Relaxed structures: P6422 TaSi2(10-10) on Fm-3m CdF2(110)

2 cells of TaSi2(10-10) on 3 of CdF2(110), with [0001] along [1-1-2]; the film is strained by +0.5% and −2.3% in the plane and +0.4% along its normal. The learned potential PET-MAD placed the film on the substrate, for up to three pairs of terminations. DFT then relaxed up to 6 Å on each side of the interface, with the rest of the substrate held and the rest of the film rigid, and the same atoms of each slab alone.

The interface (30 Cd, 60 F, 36 Si and 18 Ta atoms), relaxed in r2SCAN+rVV10:
144
Lattice="3.8031 5.3784 0 -7.6063 5.3784 0 0 0 44.8" pbc="T T F"
F 0.003 1.417 7.173
F -3.805 3.964 7.167
F -0.002 3.964 7.167
F -3.8 6.795 7.173
F 0.003 6.795 7.173
F -3.805 9.342 7.167
Cd -1.9 2.69 7.364
Cd 1.903 2.69 7.364
Cd -1.9 8.069 7.364
Cd -3.804 5.378 9.014
Cd -0.001 5.378 9.014
Cd 3.802 5.378 9.014
F -5.707 4.059 9.149
F -1.903 4.059 9.149
F 1.9 4.059 9.149
F -5.705 6.697 9.146
F -1.901 6.697 9.146
F 1.902 6.697 9.146
F -0.001 1.342 10.995
Cd -1.903 2.689 11.03
Cd 1.901 2.689 11.03
F -3.805 4.034 10.994
F -0.002 4.034 10.994
F -3.804 6.721 10.995
F -0.001 6.721 10.995
Cd -1.903 8.067 11.03
F -3.805 9.412 10.994
Cd 0 0 12.896
F -1.902 1.345 12.896
F -5.705 4.034 12.896
F -1.902 4.034 12.896
F 1.902 4.034 12.896
Cd -3.803 5.378 12.896
Cd 0 5.378 12.896
F -5.705 6.723 12.896
F -1.902 6.723 12.896
F 0 1.345 14.797
Cd -1.902 2.689 14.797
Cd 1.902 2.689 14.797
F -3.803 4.034 14.797
F 0 4.034 14.797
F -3.803 6.723 14.797
F 0 6.723 14.797
Cd -1.902 8.068 14.797
F -3.803 9.412 14.797
Cd 0 0 16.699
F -1.902 1.345 16.699
F -5.705 4.034 16.699
F -1.902 4.034 16.699
F 1.902 4.034 16.699
Cd -3.803 5.378 16.699
Cd 0 5.378 16.699
F -5.705 6.723 16.699
F -1.902 6.723 16.699
F 0 1.345 18.6
Cd -1.902 2.689 18.6
Cd 1.902 2.689 18.6
F -3.803 4.034 18.6
F 0 4.034 18.6
F -3.803 6.723 18.6
F 0 6.723 18.6
Cd -1.902 8.068 18.6
F -3.803 9.412 18.6
F -5.656 4.046 20.471
F -1.924 4.048 20.452
Cd -3.789 5.407 20.492
Cd 0 5.377 20.51
F -5.754 6.707 20.467
F 1.925 6.705 20.451
Cd -3.817 10.724 20.491
F 1.874 4.011 20.562
F -1.875 6.742 20.562
F -0.061 1.25 22.433
Cd 1.764 2.594 22.369
Cd -1.9 2.684 22.361
F -3.74 4.116 22.433
F -0.226 4.067 22.434
F 0.229 6.68 22.435
F -3.96 6.759 22.38
Cd -1.764 8.155 22.373
F -3.652 9.361 22.376
F -1.762 6.703 23.95
F 1.758 4.03 23.96
Cd -3.625 5.66 24.285
Cd -3.983 10.454 24.283
Cd -0.001 5.37 24.409
F -1.594 1.503 24.559
F -2.207 3.849 24.562
F -5.421 4.117 24.581
F -5.988 6.608 24.586
Ta -1.9 2.673 26.243
Ta -5.705 5.359 26.283
Si 0.185 3.983 26.812
Si -0.182 6.738 26.812
Si -3.566 6.542 26.867
Si -4.038 9.551 26.862
Si 0.002 1.343 27.46
Si -3.803 3.998 27.459
Ta -5.405 7.862 28.314
Ta -2.198 8.237 28.316
Ta -1.637 5.168 28.351
Ta 1.64 5.553 28.351
Si -1.9 2.671 29.042
Si -5.704 5.361 29.053
Si 0.244 3.817 29.677
Si -3.565 6.508 29.697
Si -0.24 6.903 29.678
Si -4.038 9.591 29.696
Ta 0.004 1.33 30.361
Ta -3.804 4.013 30.36
Si -1.544 5.121 31.015
Si 1.547 5.599 31.015
Si -5.343 7.815 31.003
Si -2.26 8.285 31.003
Si -1.901 2.671 31.684
Si -5.703 5.36 31.678
Ta 0.326 3.802 32.444
Ta -3.477 6.491 32.444
Ta -0.323 6.918 32.446
Ta -4.126 9.607 32.446
Si 0.003 1.328 33.206
Si -3.8 4.017 33.206
Si -1.625 5.144 33.834
Si 1.627 5.576 33.833
Si -5.428 7.833 33.834
Si -2.176 8.265 33.833
Ta -1.901 2.67 34.479
Ta -5.705 5.359 34.479
Si 0.389 3.754 35.113
Si -3.414 6.443 35.113
Si -0.387 6.962 35.111
Si -4.19 9.652 35.111
Si 0.002 1.324 35.906
Si -3.801 4.013 35.906
Ta -1.527 5.11 36.537
Ta 1.527 5.607 36.536
Ta -5.33 7.799 36.537
Ta -2.276 8.296 36.536
Si -1.898 2.667 37.25
Si -5.701 5.356 37.25
Si 0.33 3.521 37.725
Si -3.473 6.211 37.725
Si -0.329 7.201 37.721
Si -4.133 9.89 37.721

The strained slab of P6422 TaSi2(10-10) alone (36 Si and 18 Ta atoms), relaxed in r2SCAN+rVV10:
54
Lattice="3.8031 5.3784 0 -7.6063 5.3784 0 0 0 25.6" pbc="T T F"
Ta -1.901 2.668 7.142
Ta -5.704 5.357 7.142
Si 0.231 3.863 7.495
Si -3.572 6.552 7.495
Si -0.231 6.854 7.499
Si -4.034 9.543 7.499
Si 0 1.322 8.2
Si -3.804 4.01 8.2
Ta -1.601 5.148 8.957
Ta 1.6 5.564 8.957
Ta -5.404 7.837 8.957
Ta -2.203 8.253 8.957
Si -1.902 2.667 9.758
Si -5.705 5.356 9.758
Si 0.257 3.814 10.34
Si -3.546 6.503 10.34
Si -0.258 6.898 10.34
Si -4.061 9.587 10.34
Ta 0 1.322 11.043
Ta -3.804 4.011 11.043
Si -1.54 5.118 11.664
Si 1.539 5.594 11.665
Si -5.343 7.807 11.664
Si -2.264 8.283 11.665
Si -1.902 2.666 12.364
Si -5.705 5.356 12.364
Ta 0.324 3.798 13.104
Ta -3.479 6.487 13.104
Ta -0.324 6.913 13.107
Ta -4.127 9.602 13.107
Si 0.001 1.323 13.867
Si -3.802 4.013 13.867
Si -1.627 5.14 14.494
Si 1.625 5.571 14.494
Si -5.43 7.829 14.494
Si -2.178 8.26 14.494
Ta -1.903 2.666 15.14
Ta -5.706 5.355 15.14
Si 0.387 3.749 15.774
Si -3.416 6.438 15.774
Si -0.389 6.958 15.772
Si -4.192 9.647 15.772
Si 0 1.32 16.567
Si -3.803 4.009 16.567
Ta -1.529 5.106 17.197
Ta 1.525 5.603 17.197
Ta -5.332 7.795 17.197
Ta -2.278 8.292 17.197
Si -1.9 2.663 17.911
Si -5.703 5.352 17.911
Si 0.329 3.517 18.386
Si -3.475 6.206 18.386
Si -0.331 7.196 18.382
Si -4.134 9.886 18.382

The interface (30 Cd, 60 F, 36 Si and 18 Ta atoms), relaxed in r2SCAN+rVV10:
144
Lattice="3.8031 5.3784 0 -7.6063 5.3784 0 0 0 44.8" pbc="T T F"
F 0.003 1.417 7.217
F -3.805 3.964 7.211
F -0.002 3.964 7.211
F -3.8 6.795 7.217
F 0.003 6.795 7.217
F -3.805 9.342 7.211
Cd -1.9 2.69 7.408
Cd 1.903 2.69 7.408
Cd -1.9 8.069 7.408
Cd -3.804 5.378 9.058
Cd -0.001 5.378 9.058
Cd 3.802 5.378 9.058
F -5.707 4.059 9.193
F -1.903 4.059 9.193
F 1.9 4.059 9.193
F -5.705 6.697 9.19
F -1.901 6.697 9.19
F 1.902 6.697 9.19
F -0.001 1.342 11.038
F -3.805 4.034 11.038
F -0.002 4.034 11.038
F -3.804 6.721 11.038
F -0.001 6.721 11.038
F -3.805 9.412 11.038
Cd -1.903 2.689 11.074
Cd 1.901 2.689 11.074
Cd -1.903 8.067 11.074
Cd 0 0 12.939
F -1.902 1.345 12.939
F -5.705 4.034 12.939
F -1.902 4.034 12.939
F 1.902 4.034 12.939
Cd -3.803 5.378 12.939
Cd 0 5.378 12.939
F -5.705 6.723 12.939
F -1.902 6.723 12.939
F 0 1.345 14.841
Cd -1.902 2.689 14.841
Cd 1.902 2.689 14.841
F -3.803 4.034 14.841
F 0 4.034 14.841
F -3.803 6.723 14.841
F 0 6.723 14.841
Cd -1.902 8.068 14.841
F -3.803 9.412 14.841
Cd 0 0 16.742
F -1.902 1.345 16.742
F -5.705 4.034 16.742
F -1.902 4.034 16.742
F 1.902 4.034 16.742
Cd -3.803 5.378 16.742
Cd 0 5.378 16.742
F -5.705 6.723 16.742
F -1.902 6.723 16.742
F 0 1.345 18.644
Cd -1.902 2.689 18.644
Cd 1.902 2.689 18.644
F -3.803 4.034 18.644
F 0 4.034 18.644
F -3.803 6.723 18.644
F 0 6.723 18.644
Cd -1.902 8.068 18.644
F -3.803 9.412 18.644
F 1.941 4.032 20.535
Cd -3.801 5.378 20.488
F -1.865 6.704 20.503
F 1.865 6.718 20.529
F -1.942 9.428 20.507
Cd -0.012 0.012 20.576
F -1.881 4.045 20.607
Cd 0.012 5.364 20.577
F -5.72 6.706 20.604
Cd -2.035 2.676 22.378
F -3.993 4.057 22.411
F -3.606 6.706 22.417
Cd -5.573 8.067 22.379
Cd -1.898 8.068 22.367
F -0.059 6.687 22.544
F -0.267 1.345 22.564
F 0.274 4.033 22.573
F -3.747 9.453 22.565
F -1.952 4.191 23.942
F -5.658 6.523 23.92
Cd -3.797 5.377 24.248
Cd -0.012 0.358 24.556
F -2.17 1.715 24.637
F 2.185 3.608 24.642
Cd 0.017 4.96 24.581
F -1.769 6.773 24.681
F -2.007 9.322 24.678
Si -2.243 1.845 26.349
Si 2.261 3.49 26.355
Si -5.978 4.318 26.362
Si -1.605 6.402 26.365
Si -3.791 5.358 26.867
Si 0.009 2.668 26.956
Ta 0.374 5.156 27.53
Ta 3.45 5.558 27.527
Ta -3.428 7.809 27.695
Ta -0.353 8.287 27.694
Si -1.868 4.021 28.291
Si -5.717 6.696 28.289
Si 2.284 3.75 29.034
Si 1.541 6.967 29.034
Si -1.509 6.426 29.056
Si -2.271 9.669 29.056
Ta 0.011 2.669 29.695
Ta -3.792 5.359 29.663
Si 0.289 5.158 30.316
Si 3.536 5.559 30.316
Si -3.512 7.847 30.334
Si -0.27 8.249 30.334
Si -1.893 4.014 30.972
Si -5.691 6.701 30.972
Ta 2.237 3.8 31.749
Ta -1.566 6.489 31.749
Ta 1.587 6.917 31.751
Ta -2.216 9.606 31.751
Si 0.012 2.67 32.508
Si -3.791 5.359 32.508
Si 0.371 5.104 33.158
Si 3.454 5.61 33.156
Si -3.432 7.793 33.158
Si -0.349 8.299 33.156
Ta -1.89 4.012 33.777
Ta -5.694 6.702 33.777
Si 2.193 3.808 34.479
Si -1.61 6.497 34.479
Si 1.627 6.908 34.476
Si -2.176 9.597 34.476
Si 0.009 2.671 35.049
Si -3.794 5.36 35.049
Ta 0.334 5.133 35.861
Ta 3.491 5.584 35.857
Ta -3.469 7.823 35.861
Ta -0.312 8.274 35.857
Si -1.893 4.014 36.628
Si -5.696 6.703 36.628
Si 2.192 3.882 37.334
Si -1.611 6.571 37.334
Si 1.637 6.848 37.323
Si -2.166 9.538 37.323
Ta 0.015 2.672 37.649
Ta -3.788 5.362 37.649

The strained slab of P6422 TaSi2(10-10) alone (36 Si and 18 Ta atoms), relaxed in r2SCAN+rVV10:
54
Lattice="3.8031 5.3784 0 -7.6063 5.3784 0 0 0 25.6" pbc="T T F"
Si -2.173 1.822 7.138
Si 2.199 3.512 7.136
Si -5.976 4.511 7.138
Si -1.605 6.202 7.136
Si 0.013 2.666 7.68
Si -3.79 5.355 7.68
Ta 0.385 5.122 8.351
Ta 3.443 5.589 8.351
Ta -3.418 7.811 8.351
Ta -0.36 8.278 8.351
Si -1.889 4.01 9.038
Si -5.692 6.699 9.038
Si -2.247 1.597 9.744
Si 2.273 3.735 9.743
Si -6.051 4.286 9.744
Si -1.53 6.424 9.743
Ta 0.013 2.666 10.456
Ta -3.79 5.355 10.456
Si 0.291 5.157 11.054
Si 3.539 5.552 11.053
Si -3.512 7.847 11.054
Si -0.265 8.242 11.053
Si -1.888 4.01 11.729
Si -5.691 6.699 11.73
Ta 2.24 3.796 12.491
Ta -1.564 6.486 12.491
Ta 1.59 6.913 12.494
Ta -2.213 9.602 12.494
Si 0.015 2.667 13.25
Si -3.788 5.356 13.25
Si 0.374 5.101 13.9
Si 3.457 5.607 13.898
Si -3.429 7.79 13.9
Si -0.346 8.296 13.898
Ta -1.888 4.009 14.52
Ta -5.691 6.698 14.52
Si 2.196 3.804 15.222
Si -1.607 6.493 15.222
Si 1.63 6.904 15.219
Si -2.173 9.594 15.219
Si 0.012 2.667 15.791
Si -3.791 5.357 15.791
Ta 0.337 5.13 16.604
Ta 3.494 5.581 16.6
Ta -3.466 7.819 16.604
Ta -0.309 8.27 16.6
Si -1.89 4.01 17.37
Si -5.693 6.699 17.37
Si 2.195 3.878 18.076
Si -1.608 6.568 18.076
Si 1.639 6.845 18.066
Si -2.164 9.534 18.066
Ta 0.017 2.669 18.391
Ta -3.786 5.358 18.391
